Relaxed crystal structures

HfNbSn (I4/mmm), relaxed in r2SCAN:
{"group": "I4/mmm", "cell": {"a": 4.044, "c": 15.293}, "sites": [["Hf", "4e", 0, 0, 0.1703], ["Nb", "4c", 0, 0.5, 0], ["Sn", "4e", 0, 0, 0.361]]}

HfNbSn (Cmce), relaxed in r2SCAN:
{"group": "Cmce", "cell": {"a": 15.258, "b": 5.726, "c": 5.726}, "sites": [["Hf", "8d", 0.1695, 0, 0], ["Sn", "8d", 0.3608, 0, 0], ["Nb", "8f", 0, 0.2644, 0.2655]]}
